Relaxed surfaces of Cs2SnO3 (C2/m)

Miller indices refer to the conventional cell with roughly a = 12.6 Å, b = 6.5 Å, c = 8.9 Å, beta = 127.5°. A slab's termination, or an adsorbate's site, needn't be the most stable one. Unless it was free, the lattice is the bulk crystal's, which may come from another functional.

A (11-1) slab (8 Cs, 12 O and 4 Sn atoms), relaxed in r2SCAN:
24
Lattice="7.1822 0 0 0.5319 7.7907 0 0 0 25.7488" pbc="T T F"
Cs 2.079 4.567 8.257
O 4.233 2.668 8.934
O 5.222 5.782 9.045
Cs 6.5 0.467 9.078
Sn 5.444 3.894 9.767
O 7.268 3.355 10.068
O 2.365 6.808 10.28
Sn 4.219 6.483 10.679
Cs 2.402 2.066 11.335
O 4.557 4.622 11.474
O 5.316 7.754 11.615
Cs 0.511 5.812 12.401
Cs 5.893 2.066 13.347
O 1.089 0.124 14.134
O 1.847 3.256 14.274
Cs 4.002 5.813 14.414
Sn 2.186 1.395 15.07
O 4.039 1.071 15.469
O 6.319 4.524 15.681
Sn 0.961 3.984 15.981
O 1.182 2.097 16.704
Cs 7.087 7.411 16.671
O 2.171 5.211 16.815
Cs 4.325 3.312 17.492

A (010) slab (16 Cs, 24 O and 8 Sn atoms), relaxed in r2SCAN:
48
Lattice="8.7747 0 0 1.0705 10.1871 0 0 0 29.0196" pbc="T T F"
O 0 0 8.308
Sn 0.726 1.318 9.648
Cs 2.404 4.545 9.611
Cs 7.441 5.642 9.611
Sn 9.119 8.869 9.648
Cs 5.606 1.62 9.657
Cs 4.24 8.568 9.657
O 2.652 1.376 9.767
O 8.553 2.994 9.784
O 1.292 7.193 9.784
O 7.193 8.811 9.767
O 0 0 11.056
O 4.923 5.094 11.358
O 5.182 2.126 12.774
O 2.285 3.844 12.79
Sn 4.204 3.778 12.764
O 7.56 6.344 12.79
Sn 5.641 6.409 12.764
O 4.663 8.061 12.774
Cs 2.426 0.555 12.934
Cs 8.182 3.25 12.884
Cs 1.663 6.937 12.884
Cs 7.419 9.632 12.934
O 4.923 5.094 14.147
O 0 0 14.872
Cs 5.515 1.844 16.136
Cs 2.497 4.539 16.085
Cs 7.348 5.648 16.085
Cs 4.33 8.343 16.136
O 2.637 1.25 16.229
O 8.515 2.967 16.246
O 1.33 7.22 16.246
O 7.208 8.937 16.229
Sn 0.719 1.315 16.256
Sn 9.127 8.872 16.256
O 0 0 17.662
O 4.923 5.094 17.964
O 5.145 2.1 19.235
O 4.701 8.087 19.235
O 2.27 3.717 19.253
O 7.575 6.47 19.253
Cs 2.518 0.548 19.409
Cs 8.092 3.474 19.363
Sn 4.197 3.776 19.371
Sn 5.648 6.411 19.371
Cs 1.753 6.713 19.363
Cs 7.327 9.639 19.409
O 4.923 5.094 20.711

A (001) slab (8 Cs, 12 O and 4 Sn atoms), relaxed in r2SCAN:
24
Lattice="6.5733 0 0 -3.2866 6.3861 0 0 0 29.1416" pbc="T T F"
O 0 4.464 8.362
Cs 3.287 4.038 8.622
O 3.287 1.384 9.474
Cs 0 1.845 9.747
Sn 0 5.858 9.664
O -1.402 5.332 11.078
O 1.402 5.332 11.078
Sn 0 4.717 12.427
Cs 3.287 2.311 12.567
O 0 2.799 12.619
Cs 3.287 6.33 13.379
O 0 5.866 13.968
O 3.287 3.627 15.173
Cs 0 3.163 15.763
O 0 0.307 16.523
Cs 3.287 0.795 16.574
Sn 3.287 4.776 16.715
O -1.884 4.161 18.064
O 1.884 4.161 18.064
Cs 0 1.262 19.394
Sn 3.287 3.634 19.477
O 3.287 1.722 19.667
Cs 0 5.455 20.52
O 3.287 5.028 20.78
